Relaxed point defects in TaSbO5 (Cc)

Each is one defect in a periodic cell, named by the atoms that it adds and removes. Nearby atoms may have rearranged, and its site needn't be the most stable one. Unless it was free, the lattice is the bulk crystal's, which may come from another functional.

One Ta vacancy (O50Sb10Ta9, charge -5), loosely relaxed in r2SCAN:
69
Lattice="7.771 2.4049 -5.2497 -6.4577 7.2146 -0.0417 5.1444 7.2146 5.3331" pbc="T T T"
Sb 5.842 3.559 -4.064
O 0.9 9.792 -3.859
Ta 2.695 5.905 -3.819
O 4.69 6.848 -3.286
O 4.602 2.03 -3.24
O 8.527 5.208 -2.836
O 2.146 7.489 -2.833
O -0.697 6.868 -2.434
O 5.754 9.261 -2.393
O 5.73 4.438 -2.347
O 3.169 5.196 -1.987
O 9.6 7.618 -1.956
O 3.143 10.004 -1.805
Sb 4.956 5.974 -1.479
Sb -1.509 8.387 -1.513
Sb 4.913 10.807 -1.55
Ta 2.022 8.583 -1.35
O 0.303 4.355 -1.302
Ta 8.494 5.994 -1.307
O 6.733 6.748 -1.23
O 0.254 9.184 -1.227
O 6.779 11.517 -1.222
Ta 1.94 3.383 -1.085
Ta 8.514 10.849 -1.134
O -2.392 5.144 -0.692
O 3.998 7.587 -0.652
O 4.009 2.754 -0.603
O 10.462 9.985 -0.622
O 3.991 12.407 -0.643
O 1.387 1.909 -0.391
O 1.512 6.982 -0.193
O 7.964 9.272 -0.158
O 1.481 11.733 -0.15
O 7.951 14.07 -0.111
O -1.386 2.77 0.231
O -1.323 7.555 0.199
O 5.098 10.008 0.219
O 5.068 14.753 0.214
O 5.058 5.176 0.277
O -3.886 6.747 0.597
O 2.461 4.437 0.681
O 2.447 9.27 0.703
O 8.987 11.623 0.726
O 2.476 14.083 0.744
Sb -2.158 6.046 1.121
Sb 4.276 8.492 1.118
Sb -2.158 10.854 1.156
Sb 4.271 13.277 1.165
O -0.336 5.324 1.335
Ta 1.393 6.035 1.366
O 6.073 7.719 1.378
O -0.33 10.141 1.368
O 6.083 12.504 1.377
Ta 7.818 8.411 1.491
Ta 1.375 10.88 1.471
O 3.349 6.874 1.979
O -2.959 9.315 1.996
O 3.385 11.661 2.01
O 7.29 9.977 2.442
O 0.844 7.542 2.478
O 0.87 12.354 2.567
O 4.406 9.266 2.868
O -2.018 11.728 2.858
O 1.843 9.985 3.344
O 1.816 14.783 3.329
Sb 3.621 6.012 3.814
Sb 3.677 10.79 3.842
O 5.405 6.757 4.012
Ta 0.666 13.328 4.24

One Ta vacancy (O50Sb10Ta9, charge -4, atomic moments summing to 0.8 μB), loosely relaxed in r2SCAN:
69
Lattice="7.771 2.4049 -5.2497 -6.4577 7.2146 -0.0417 5.1444 7.2146 5.3331" pbc="T T T"
Sb 5.637 3.631 -4.106
O 0.862 9.856 -3.982
Ta 2.673 5.954 -3.802
O 4.659 2.038 -3.267
O 4.691 6.846 -3.28
O 8.489 5.12 -2.816
O 2.136 7.532 -2.83
O 5.733 4.419 -2.369
O -0.688 6.878 -2.434
O 5.752 9.259 -2.384
O 3.174 5.202 -1.994
O 9.608 7.599 -1.957
O 3.132 9.991 -1.791
Sb 4.958 5.968 -1.475
Sb -1.497 8.385 -1.501
Sb 4.903 10.806 -1.547
O 0.314 4.341 -1.294
Ta 8.496 5.972 -1.315
Ta 2.049 8.554 -1.28
O 0.285 9.183 -1.291
O 6.738 6.728 -1.232
Ta 8.477 10.848 -1.179
O 6.758 11.533 -1.236
Ta 1.948 3.364 -1.077
O -2.385 5.139 -0.682
O 4.025 2.748 -0.606
O 4.005 7.578 -0.633
O 10.448 9.989 -0.617
O 4.008 12.433 -0.643
O 1.387 1.895 -0.373
O 1.513 6.95 -0.185
O 7.956 9.289 -0.161
O 1.499 11.729 -0.142
O 7.949 14.089 -0.108
O -1.372 2.749 0.234
O -1.299 7.553 0.207
O 5.09 10.013 0.225
O 5.068 5.157 0.271
O 5.076 14.84 0.266
O -3.874 6.755 0.591
O 2.47 4.416 0.685
O 2.45 9.258 0.728
O 8.945 11.64 0.711
O 2.482 14.093 0.729
Sb -2.15 6.048 1.129
Sb 4.285 8.493 1.135
Sb -2.147 10.843 1.167
Sb 4.27 13.293 1.164
O -0.336 5.3 1.346
Ta 1.392 5.998 1.373
O 6.077 7.709 1.377
O -0.318 10.131 1.368
O 6.077 12.526 1.375
Ta 7.811 8.402 1.477
Ta 1.383 10.884 1.482
O 3.35 6.873 1.991
O -2.975 9.314 1.997
O 3.388 11.669 2.014
O 0.83 7.525 2.462
O 7.326 9.962 2.452
O 0.874 12.363 2.564
O 4.417 9.265 2.883
O -2.005 11.721 2.872
O 1.841 14.794 3.314
O 1.843 9.982 3.352
Sb 3.629 6.009 3.806
Sb 3.684 10.795 3.841
O 5.411 6.761 4.019
Ta 0.679 13.335 4.231

One Sb vacancy (O50Sb9Ta10, charge -5), loosely relaxed in r2SCAN:
69
Lattice="7.771 2.4049 -5.2497 -6.4577 7.2146 -0.0417 5.1444 7.2146 5.3331" pbc="T T T"
Sb 5.67 3.704 -4.1
Ta 2.679 5.951 -3.863
Ta 2.603 10.82 -3.885
O 0.967 9.956 -3.838
O 4.672 2.09 -3.268
O 4.643 6.84 -3.266
O 8.625 5.148 -2.781
O 2.148 7.495 -2.782
O -0.731 6.898 -2.463
O 5.709 9.241 -2.424
O 5.694 4.377 -2.256
O 3.15 5.176 -1.967
O 3.12 10.011 -1.959
O 9.599 7.545 -1.942
Sb 4.949 5.973 -1.465
Sb -1.498 8.397 -1.51
Sb 4.968 10.797 -1.504
O 6.745 6.753 -1.303
O 0.314 9.127 -1.291
O 6.778 11.518 -1.31
Ta 1.942 3.649 -1.196
O 0.487 4.578 -1.172
Ta 2.041 8.462 -1.197
Ta 8.54 10.84 -1.223
Ta 8.447 5.992 -1.121
O 4.04 12.411 -0.697
O 4.06 2.746 -0.6
O -2.613 5.342 -0.639
O 4.028 7.589 -0.619
O 10.417 9.922 -0.584
O 1.45 2.04 -0.222
O 7.902 9.276 -0.177
O 1.472 11.705 -0.199
O 1.522 6.923 -0.143
O 7.887 14.116 -0.105
O -1.354 7.594 0.228
O 5.092 9.97 0.202
O 5.075 14.766 0.242
O 5.053 5.228 0.291
O -1.255 2.718 0.382
O 2.478 9.254 0.642
O 2.478 14.109 0.646
O 2.53 4.38 0.697
O -4.038 6.914 0.726
O 8.88 11.631 0.726
Sb -2.177 6.03 1.089
Sb -2.052 10.838 1.137
Sb 4.335 8.455 1.227
Sb 4.277 13.247 1.16
O 6.17 7.629 1.318
O -0.24 10.188 1.307
O -0.377 5.284 1.369
Ta 1.376 5.899 1.404
O 6.088 12.501 1.371
Ta 7.809 8.473 1.47
Ta 1.6 10.833 1.596
O 3.294 11.731 1.814
O 3.328 6.752 1.974
O -3.073 9.267 1.959
O 7.205 9.989 2.431
O 0.831 7.441 2.457
O 0.803 12.411 2.46
O 4.371 9.169 2.896
O -2.005 11.656 2.875
O 1.649 9.931 3.286
O 1.808 14.867 3.333
Sb 3.653 5.994 3.805
O 5.454 6.716 4.091
Ta 0.787 13.238 4.098

One Sb vacancy (O50Sb9Ta10, charge -4, atomic moments summing to 0.8 μB), loosely relaxed in r2SCAN:
69
Lattice="7.771 2.4049 -5.2497 -6.4577 7.2146 -0.0417 5.1444 7.2146 5.3331" pbc="T T T"
Sb 5.594 3.604 -4.113
Ta 2.673 5.959 -3.854
O 0.938 10.048 -3.897
Ta 2.635 10.82 -3.868
O 4.662 2.058 -3.257
O 4.662 6.843 -3.282
O 8.602 5.162 -2.802
O 2.157 7.502 -2.778
O -0.725 6.886 -2.451
O 5.757 4.483 -2.407
O 5.707 9.243 -2.396
O 3.177 5.173 -1.976
O 9.611 7.548 -1.938
O 3.11 10.009 -1.947
Sb 4.949 6.006 -1.464
Sb -1.497 8.376 -1.495
Sb 4.952 10.794 -1.481
O 6.752 6.756 -1.289
O 0.315 9.125 -1.31
O 6.756 11.53 -1.294
Ta 1.962 3.646 -1.206
O 0.507 4.579 -1.164
Ta 2.041 8.453 -1.176
Ta 8.494 10.832 -1.244
Ta 8.446 5.984 -1.118
O 4.035 12.416 -0.696
O 4.08 2.748 -0.619
O -2.618 5.358 -0.619
O 4.022 7.592 -0.596
O 10.446 9.952 -0.584
O 1.446 2.064 -0.189
O 7.929 9.275 -0.159
O 1.477 11.688 -0.21
O 1.51 6.917 -0.13
O 7.891 14.101 -0.107
O -1.356 2.723 0.214
O 5.089 9.971 0.227
O 5.088 5.191 0.251
O -1.347 7.605 0.254
O 5.067 14.776 0.254
O 2.546 4.39 0.693
O -4.04 6.908 0.735
O 2.49 9.243 0.665
O 8.908 11.628 0.72
O 2.471 14.098 0.65
Sb -2.176 6.054 1.112
Sb -2.044 10.826 1.129
Sb 4.276 13.248 1.165
O 6.142 7.628 1.322
Sb 4.323 8.477 1.278
O -0.242 10.17 1.317
O -0.391 5.251 1.361
Ta 1.365 5.878 1.408
O 6.089 12.503 1.38
Ta 7.784 8.448 1.478
Ta 1.589 10.84 1.596
O 3.282 11.729 1.809
O 3.327 6.783 1.999
O -3.082 9.259 1.966
O 7.225 9.985 2.428
O 0.801 7.416 2.457
O 0.799 12.404 2.462
O 4.463 9.222 2.936
O -1.992 11.652 2.862
O 1.652 9.899 3.275
O 1.808 14.859 3.34
Sb 3.671 5.975 3.802
O 5.455 6.712 4.105
Ta 0.787 13.229 4.102

One interstitial O atom (O51Sb10Ta10, charge -2), loosely relaxed in r2SCAN:
71
Lattice="7.771 2.4049 -5.2497 -6.4577 7.2146 -0.0417 5.1444 7.2146 5.3331" pbc="T T T"
Sb 5.591 3.622 -4.094
O 0.948 10.073 -3.966
Ta 2.675 10.765 -3.914
Ta 2.67 5.996 -3.792
O 4.671 2.029 -3.286
O 4.653 6.857 -3.252
O 8.612 5.112 -2.844
O 2.095 7.479 -2.684
O -0.766 6.843 -2.461
O 5.734 4.471 -2.375
O 5.715 9.236 -2.415
O 9.579 7.574 -1.984
O 3.125 9.985 -2.016
O 3.15 5.145 -1.93
Sb -1.513 8.39 -1.533
Sb 4.955 10.782 -1.511
Sb 4.959 6.016 -1.446
Ta 2.018 3.578 -1.299
O 0.295 4.319 -1.312
O 6.772 6.761 -1.269
O 0.259 9.182 -1.344
O 6.762 11.511 -1.28
Ta 8.48 5.983 -1.203
Ta 1.978 8.516 -1.154
Ta 8.463 10.75 -1.135
O 3.988 2.771 -0.662
O -2.488 5.117 -0.698
O 4.025 12.368 -0.674
O 3.965 7.602 -0.63
O 10.466 9.941 -0.567
O 1.462 2.073 -0.221
O 1.483 11.74 -0.192
O 1.442 6.945 -0.141
O 7.931 9.249 -0.07
O 7.902 14.312 0.149
O -1.371 2.736 0.237
O -1.368 7.551 0.187
O 5.027 10.018 0.232
O 5.185 14.748 0.216
O 5.062 5.205 0.278
O 2.661 14.17 0.468
O 2.45 4.421 0.631
O -3.976 6.868 0.573
O 2.416 9.332 0.672
O 8.93 11.667 0.716
Sb -2.194 6.04 1.093
Sb -2.168 10.838 1.085
Sb 4.336 13.25 1.132
Sb 4.197 8.521 1.166
O -0.341 10.128 1.164
O -0.398 5.256 1.299
O 5.977 7.755 1.283
Ta 1.333 5.945 1.41
O 6.096 12.45 1.416
Ta 7.764 8.13 1.493
Ta 1.247 11.075 1.616
O -3.099 9.223 1.92
O 3.303 6.885 2.012
O 3.317 11.674 2.032
O 1.071 13.155 1.969
O 0.762 7.454 2.493
O 7.291 9.826 2.48
O -2.187 11.611 2.818
O 4.517 9.27 2.899
O 0.278 11.464 3.211
O 1.948 9.805 3.259
O 1.817 14.882 3.397
Sb 3.631 5.966 3.796
Sb 3.65 10.732 3.823
O 5.447 6.717 3.947
Ta 0.699 13.163 3.934

One interstitial O atom (O51Sb10Ta10, charge -1, atomic moments summing to 0.9 μB), loosely relaxed in r2SCAN:
71
Lattice="7.771 2.4049 -5.2497 -6.4577 7.2146 -0.0417 5.1444 7.2146 5.3331" pbc="T T T"
Sb 5.598 3.63 -4.101
O 0.951 10.08 -3.965
Ta 2.675 10.772 -3.906
Ta 2.67 5.977 -3.808
O 4.66 2.042 -3.287
O 4.652 6.859 -3.252
O 8.609 5.122 -2.839
O 2.1 7.488 -2.726
O 5.732 4.465 -2.376
O -0.758 6.838 -2.446
O 5.72 9.244 -2.402
O 3.125 9.986 -2.006
O 3.142 5.161 -1.931
O 9.559 7.587 -1.944
Sb -1.516 8.384 -1.533
Sb 4.955 10.79 -1.5
Sb 4.957 6.005 -1.449
Ta 2.015 3.606 -1.258
O 0.298 4.339 -1.299
O 6.769 6.744 -1.255
O 0.268 9.161 -1.346
O 6.765 11.54 -1.283
Ta 8.481 5.994 -1.203
Ta 1.989 8.492 -1.185
Ta 8.48 10.808 -1.175
O 3.984 2.764 -0.658
O -2.485 5.127 -0.698
O 4.014 12.38 -0.657
O 3.974 7.6 -0.626
O 10.468 9.958 -0.576
O 1.464 2.071 -0.223
O 1.505 11.685 -0.222
O 1.456 6.934 -0.146
O 7.938 9.29 -0.111
O 7.916 14.254 0.084
O -1.372 2.751 0.236
O -1.379 7.552 0.189
O 5.034 10.015 0.242
O 5.126 14.769 0.236
O 5.057 5.196 0.28
O 2.45 4.422 0.648
O -3.982 6.858 0.578
O 2.562 14.111 0.576
O 2.422 9.309 0.687
O 8.93 11.663 0.716
Sb -2.189 6.041 1.109
Sb -2.168 10.835 1.094
Sb 4.226 8.502 1.17
O -0.346 10.092 1.167
Sb 4.32 13.25 1.151
O -0.391 5.265 1.314
O 6.022 7.756 1.314
Ta 1.338 5.955 1.416
O 6.092 12.462 1.407
Ta 7.775 8.298 1.465
Ta 1.302 10.943 1.515
O -3.103 9.225 1.929
O 3.312 6.878 2.017
O 3.333 11.658 2.032
O 1.035 12.968 1.979
O 0.768 7.48 2.477
O 7.286 9.907 2.474
O -2.201 11.607 2.832
O 4.497 9.266 2.906
O 0.271 11.52 3.117
O 1.923 9.84 3.284
O 1.81 14.852 3.338
Sb 3.63 5.972 3.805
Sb 3.66 10.751 3.826
O 5.463 6.7 3.96
Ta 0.724 13.182 3.971

One interstitial Ta atom (O50Sb10Ta11, charge +5), loosely relaxed in r2SCAN:
71
Lattice="7.771 2.4049 -5.2497 -6.4577 7.2146 -0.0417 5.1444 7.2146 5.3331" pbc="T T T"
Sb 5.551 3.662 -4.106
O 0.859 10.025 -4.015
Ta 2.586 5.893 -3.894
Ta 2.531 10.785 -3.832
O 4.63 1.975 -3.33
O 4.631 6.86 -3.343
O 2.079 7.476 -2.92
O 8.515 5.119 -2.803
O 5.687 4.418 -2.357
O -0.73 6.717 -2.407
O 5.73 9.21 -2.314
O 3.102 5.151 -2.001
O 3.066 9.935 -1.96
O 9.585 7.54 -1.936
Sb 4.91 6.012 -1.578
Sb -1.502 8.256 -1.564
Sb 4.895 10.731 -1.444
O 6.708 11.512 -1.354
O 0.253 4.308 -1.32
Ta 1.957 8.351 -1.308
O 0.251 9.086 -1.337
Ta 1.952 3.6 -1.232
Ta 8.424 6.015 -1.173
O 6.705 6.717 -1.225
Ta 8.425 10.833 -1.245
O 3.988 2.678 -0.762
O -2.465 5.187 -0.672
O 3.969 12.352 -0.655
O 3.986 7.556 -0.617
O 10.434 9.991 -0.594
O 1.473 2.05 -0.172
O 1.466 6.825 -0.224
O 7.929 9.256 -0.203
O 1.434 11.694 -0.162
O 7.912 14.024 -0.208
O 5.068 5.052 0.191
O -1.411 2.775 0.252
O -1.486 7.635 0.275
O 5.114 10.044 0.32
O 5.143 14.682 0.344
O 2.519 4.368 0.647
O 2.402 9.2 0.632
O -4.051 6.826 0.669
O 8.877 11.598 0.673
O 2.474 14.042 0.651
Ta -2.253 10.436 1.01
Sb 4.218 8.594 1.127
Sb -2.122 6.037 1.2
Sb 4.248 13.148 1.185
O -0.355 5.232 1.337
O 6.058 7.641 1.317
O -0.393 10.116 1.342
Ta 1.359 5.9 1.368
Ta 7.939 8.477 1.448
Ta 1.403 10.702 1.39
O 6.045 12.377 1.366
Sb 5.436 5.896 1.869
O 3.583 6.784 1.981
O -3.215 9.159 2.014
O 3.238 11.6 2.028
O 0.975 7.478 2.422
O 0.7 12.41 2.364
O 7.205 9.893 2.464
O -2.099 11.712 2.672
O 4.364 9.205 2.918
O 1.754 10.012 3.318
O 1.796 14.718 3.296
O 5.436 6.55 3.821
Sb 3.611 10.743 3.846
Sb 3.47 5.935 4.025
Ta 0.851 13.195 4.295

One interstitial Sb atom (O50Sb11Ta10, charge +5), loosely relaxed in r2SCAN:
71
Lattice="7.771 2.4049 -5.2497 -6.4577 7.2146 -0.0417 5.1444 7.2146 5.3331" pbc="T T T"
Sb 5.682 3.689 -4.03
O 0.989 10.092 -3.926
Ta 2.692 10.784 -3.907
Ta 2.57 6.046 -3.843
O 4.658 2.109 -3.336
O 4.585 6.804 -3.268
O 8.777 5.139 -2.815
O 2.08 7.586 -2.842
O 5.747 9.341 -2.56
O -0.74 6.886 -2.38
O 5.757 4.453 -2.295
O 3.097 5.19 -1.965
O 3.171 9.998 -1.976
O 9.549 7.666 -1.928
Sb -1.526 8.476 -1.614
Sb 4.923 6 -1.463
O 6.773 11.412 -1.456
Ta 1.983 3.608 -1.301
O 0.278 4.336 -1.324
O 6.736 6.774 -1.348
Ta 8.446 6.091 -1.228
Ta 1.991 8.463 -1.206
O 0.268 9.168 -1.241
Sb 4.804 10.818 -1.242
Ta 8.677 10.831 -0.944
O -2.459 5.136 -0.78
O 3.997 7.612 -0.653
O 4.014 2.798 -0.609
O 10.476 10.044 -0.579
O 4.003 12.466 -0.62
O 1.504 2.071 -0.219
O 1.463 6.936 -0.156
O 7.932 9.265 -0.207
O 1.504 11.719 -0.241
O 7.925 14.135 -0.148
O -1.367 7.505 0.183
O -1.419 2.835 0.279
O 5.136 5.305 0.306
O 5.07 14.861 0.297
O 5.166 9.932 0.357
O 2.428 4.444 0.637
O -3.929 6.827 0.603
O 2.446 14.066 0.642
O 2.499 9.293 0.656
O 8.891 11.695 0.751
Sb -2.245 5.78 1.032
Sb -2.207 11.068 1.078
Sb 4.268 8.393 1.2
Sb 4.268 13.348 1.203
O -0.371 5.327 1.345
O -0.368 10.115 1.275
O 6.034 12.497 1.332
Ta 1.396 5.933 1.395
O 6.067 7.626 1.377
Ta 7.748 8.361 1.447
Ta 1.524 10.937 1.411
Sb -0.981 8.384 1.857
O 3.259 6.843 2.031
O -2.839 9.242 1.952
O 3.338 11.666 1.982
O 0.737 7.667 2.366
O 7.25 9.944 2.418
O 0.767 12.359 2.414
O 4.431 9.199 2.93
O -2.064 11.661 2.877
O 1.818 9.967 3.303
O 1.816 14.83 3.294
Sb 3.637 5.985 3.843
Sb 3.661 10.73 3.805
O 5.415 6.779 4.017
Ta 0.654 13.269 4.045

One interstitial Sb atom (O50Sb11Ta10, charge +3), loosely relaxed in r2SCAN:
71
Lattice="7.771 2.4049 -5.2497 -6.4577 7.2146 -0.0417 5.1444 7.2146 5.3331" pbc="T T T"
Sb 5.526 3.401 -4.174
Ta 2.728 5.983 -3.867
O 0.975 10.195 -3.926
Ta 2.774 10.723 -3.832
Sb 7.1 5.906 -3.644
O 4.897 6.848 -3.288
O 4.616 1.986 -3.232
O 2.287 7.559 -2.852
O 5.798 4.552 -2.571
O 8.801 5.07 -2.585
O -0.664 6.859 -2.315
O 5.757 9.291 -2.316
O 3.188 5.186 -1.954
O 9.618 7.594 -1.917
O 3.175 9.99 -1.926
Sb -1.507 8.396 -1.47
Sb 4.934 6.01 -1.37
O 6.862 6.631 -1.419
O 0.304 9.184 -1.355
Sb 4.983 10.827 -1.409
Ta 2.022 3.669 -1.194
O 0.259 4.302 -1.166
Ta 2.021 8.479 -1.244
Ta 8.451 10.865 -1.15
O 6.765 11.611 -1.222
Ta 8.648 6.045 -0.95
O 3.99 2.807 -0.648
O -2.4 5.201 -0.624
O 4.057 7.616 -0.625
O 10.435 9.877 -0.628
O 4.077 12.448 -0.545
O 1.557 6.903 -0.242
O 1.493 11.695 -0.165
O 7.994 14.074 -0.156
O 1.486 2.161 -0.059
O 7.926 9.295 -0.121
O -1.584 2.568 0.026
O 5.145 5.136 0.289
O -1.371 7.73 0.293
O 5.116 10.035 0.32
O 5.126 14.843 0.343
O -3.993 6.826 0.64
O 2.478 4.482 0.705
O 2.482 9.245 0.662
O 8.923 11.586 0.759
O 2.526 14.094 0.784
Sb -2.175 10.832 1.147
Sb -2.167 6.229 1.153
Sb 4.321 8.496 1.18
O -0.293 5.594 1.346
O -0.385 10.053 1.326
Sb 4.394 13.303 1.277
Ta 1.543 6.172 1.449
O 6.09 7.65 1.358
Ta 1.313 10.744 1.426
Ta 7.771 8.404 1.506
O 6.164 12.492 1.481
O 3.403 6.863 2.021
O -3.083 9.218 1.989
O 3.359 11.716 1.987
O 0.87 7.653 2.444
O 0.816 12.329 2.425
O 7.241 9.927 2.559
O 4.426 9.276 2.912
O -2.003 11.619 2.886
O 1.797 10.02 3.313
O 1.817 14.795 3.364
Sb 3.609 10.835 3.718
Sb 3.694 5.923 3.839
O 5.47 6.729 4.049
Ta 0.724 13.213 4.033

One interstitial Sb atom (O50Sb11Ta10, charge +4, atomic moments summing to 0.9 μB), loosely relaxed in r2SCAN:
71
Lattice="7.771 2.4049 -5.2497 -6.4577 7.2146 -0.0417 5.1444 7.2146 5.3331" pbc="T T T"
Sb 5.582 3.359 -4.21
O 1 10.076 -3.962
Ta 2.76 5.97 -3.863
Ta 2.736 10.741 -3.874
O 4.976 6.87 -3.392
O 4.614 1.987 -3.255
Sb 6.783 5.983 -3.342
O 8.528 5.236 -2.878
O 2.369 7.542 -2.811
O 5.797 4.48 -2.583
O 5.737 9.255 -2.355
O -0.663 6.861 -2.331
O 3.137 5.155 -1.953
O 9.643 7.553 -1.927
O 3.121 10.073 -1.933
O 6.922 6.662 -1.457
Sb -1.499 8.405 -1.491
O 0.312 9.173 -1.365
Sb 4.986 10.78 -1.412
Ta 2.021 3.645 -1.196
O 0.304 4.362 -1.243
Ta 2.032 8.499 -1.232
Ta 8.468 10.866 -1.182
O 6.767 11.575 -1.245
Sb 4.801 6 -1.097
Ta 8.71 6.027 -0.94
O -2.401 5.236 -0.686
O 10.493 9.936 -0.686
O 4.038 2.8 -0.622
O 4.07 12.428 -0.593
O 3.97 7.709 -0.535
O 1.52 6.913 -0.202
O 1.491 11.675 -0.229
O 1.496 2.111 -0.136
O 7.966 9.321 -0.124
O 8.003 14.101 -0.142
O -1.319 2.703 0.197
O -1.288 7.706 0.277
O 5.108 10.058 0.341
O 5.067 14.861 0.344
O 5.197 5.111 0.523
O -3.985 6.857 0.614
O 2.528 4.468 0.686
O 2.456 9.279 0.697
O 9.023 11.628 0.703
O 2.477 14.085 0.731
Sb -2.166 6.246 1.09
Sb 4.287 8.555 1.249
Sb -2.161 10.766 1.213
O -0.322 5.291 1.278
O 6.057 7.69 1.342
Sb 4.414 13.294 1.272
Ta 1.55 6.107 1.435
O -0.356 9.997 1.381
Ta 1.308 10.778 1.422
O 6.19 12.511 1.419
Ta 7.75 8.435 1.502
O 3.37 6.852 2.017
O -3.161 9.228 2.022
O 3.386 11.718 1.971
O 0.801 7.53 2.45
O 0.834 12.355 2.411
O 7.241 9.957 2.513
O 4.435 9.291 2.996
O -2.005 11.556 2.957
O 1.844 10.022 3.32
O 1.819 14.81 3.346
Sb 3.647 10.891 3.749
Sb 3.704 5.906 3.823
O 5.46 6.734 4.018
Ta 0.714 13.228 4.026

One interstitial Sb atom (O50Sb11Ta10, charge +2, atomic moments summing to 0.9 μB), loosely relaxed in r2SCAN:
71
Lattice="7.771 2.4049 -5.2497 -6.4577 7.2146 -0.0417 5.1444 7.2146 5.3331" pbc="T T T"
Sb 5.54 3.384 -4.187
O 0.984 10.132 -3.967
Ta 2.753 5.985 -3.851
Ta 2.746 10.733 -3.842
Sb 7.012 5.934 -3.577
O 4.951 6.871 -3.406
O 4.61 1.975 -3.253
O 2.314 7.56 -2.832
O 5.793 4.498 -2.608
O 8.809 5.049 -2.591
O -0.653 6.88 -2.325
O 5.749 9.289 -2.326
O 3.124 5.155 -1.966
O 9.647 7.596 -1.915
O 3.169 9.99 -1.92
O 6.971 6.677 -1.469
Sb -1.504 8.412 -1.485
Sb 4.98 10.806 -1.404
Sb 4.915 6.006 -1.258
O 0.303 9.192 -1.346
Ta 2.016 3.659 -1.2
O 0.26 4.307 -1.204
Ta 2.026 8.487 -1.23
Ta 8.443 10.869 -1.154
O 6.758 11.6 -1.225
Ta 8.683 6.033 -0.968
O -2.392 5.234 -0.688
O 3.994 2.81 -0.645
O 3.987 7.676 -0.561
O 10.447 9.881 -0.639
O 4.1 12.428 -0.543
O 1.543 6.911 -0.229
O 1.475 11.697 -0.167
O 1.479 2.137 -0.086
O 7.935 9.293 -0.131
O 8.004 14.085 -0.148
O -1.586 2.598 0.032
O -1.371 7.74 0.275
O 5.119 10.045 0.335
O 5.134 14.833 0.344
O 5.141 5.116 0.423
O -3.989 6.849 0.634
O 2.473 4.463 0.705
O 2.456 9.272 0.691
O 8.924 11.581 0.742
O 2.535 14.085 0.782
Sb -2.165 6.241 1.128
Sb 4.302 8.52 1.201
Sb -2.183 10.799 1.185
O -0.289 5.616 1.328
Sb 4.4 13.301 1.279
Ta 1.545 6.152 1.45
O 6.076 7.665 1.352
O -0.385 10.017 1.357
Ta 1.293 10.76 1.421
Ta 7.769 8.396 1.492
O 6.18 12.513 1.46
O 3.397 6.863 2.032
O -3.086 9.198 1.992
O 3.368 11.715 1.975
O 0.814 12.345 2.426
O 0.88 7.638 2.456
O 7.24 9.911 2.546
O 4.421 9.28 2.934
O -2.007 11.583 2.929
O 1.792 10.029 3.312
O 1.817 14.8 3.358
Sb 3.604 10.855 3.712
Sb 3.703 5.91 3.842
O 5.472 6.728 4.036
Ta 0.73 13.219 4.035

O in place of one Ta atom (O51Sb10Ta9, charge -1), loosely relaxed in r2SCAN:
70
Lattice="7.771 2.4049 -5.2497 -6.4577 7.2146 -0.0417 5.1444 7.2146 5.3331" pbc="T T T"
O 2.201 10.916 -4.279
Sb 5.549 3.685 -4.112
O 1.12 10.133 -4.009
Ta 2.676 6.055 -3.888
O 4.711 2.059 -3.267
O 4.687 6.816 -3.268
O 8.503 5.247 -2.844
O 2.153 7.549 -2.844
O 5.732 4.419 -2.359
O -0.685 6.846 -2.423
O 5.736 9.232 -2.385
O 3.13 5.18 -1.973
O 9.636 7.609 -1.919
O 3.122 9.974 -1.792
Sb 5.038 6.024 -1.45
Sb -1.482 8.365 -1.505
Sb 4.902 10.774 -1.529
Ta 8.544 5.985 -1.257
O 0.296 9.183 -1.341
Ta 2.17 3.72 -1.222
O 0.38 4.241 -1.236
O 6.8 6.763 -1.186
Ta 2.054 8.537 -1.247
Ta 8.455 10.872 -1.186
O 6.744 11.532 -1.245
O -2.365 5.118 -0.692
O 3.897 2.696 -0.582
O 4.026 7.558 -0.626
O 10.491 10.005 -0.564
O 4.018 12.42 -0.633
O 1.531 6.908 -0.173
O 1.509 11.693 -0.189
O 7.924 14.041 -0.219
O 0.868 1.815 -0.146
O 7.965 9.337 -0.093
O 5.049 5.112 0.236
O -1.301 7.572 0.217
O 5.104 9.99 0.245
O -1.386 2.785 0.259
O 5.11 14.82 0.285
O -3.874 6.697 0.531
O 2.459 4.368 0.699
O 2.465 9.226 0.728
O 8.909 11.665 0.742
O 2.502 14.078 0.725
Sb -2.135 6.05 1.121
Sb 4.299 8.477 1.159
Sb -2.144 10.821 1.206
Sb 4.315 13.265 1.171
O -0.335 5.296 1.342
O -0.32 10.103 1.338
Ta 1.384 6.006 1.417
O 6.094 7.678 1.394
Ta 1.388 10.841 1.437
O 6.122 12.504 1.401
Ta 7.825 8.335 1.458
O 3.361 6.876 2.025
O -3.008 9.306 2.021
O 3.414 11.645 2.004
O 0.806 7.517 2.481
O 0.902 12.355 2.475
O 7.302 9.841 2.627
O 4.45 9.246 2.916
O -1.959 11.738 2.878
O 1.844 9.974 3.347
O 1.854 14.792 3.314
Sb 3.659 6.005 3.832
Sb 3.684 10.782 3.812
O 5.463 6.766 4.066
Ta 0.729 13.274 4.14
